Relaxed crystal structures

Ca2BiVO6 (Cmc21), relaxed in r2SCAN+U:
{"group": "Cmc2_1", "cell": {"a": 8.878, "b": 11.938, "c": 5.546}, "sites": [["Ca", "8b", 0.1965, 0.1064, 0], ["Bi", "4a", 0, 0.4099, 0.0139], ["V", "4a", 0, 0.1837, 0.4524], ["O", "4a", 0, 0.0534, 0.3213], ["O", "4a", 0, 0.1824, 0.7623], ["O", "8b", 0.1525, 0.496, 0.7532], ["O", "8b", 0.1559, 0.2475, 0.3343]]}

La2AlVO6 (P21/c), relaxed in r2SCAN+U:
{"group": "P2_1/c", "cell": {"a": 5.454, "b": 5.414, "c": 9.53, "beta": 124.85}, "sites": [["La", "4e", 0.2469, 0.0123, 0.7497], ["Al", "2a", 0, 0, 0], ["V", "2d", 0.5, 0, 0.5], ["O", "4e", 0.1974, 0.2394, 0.4672], ["O", "4e", 0.2266, 0.7301, 0.4669], ["O", "4e", 0.3028, 0.0043, 0.2398]]}
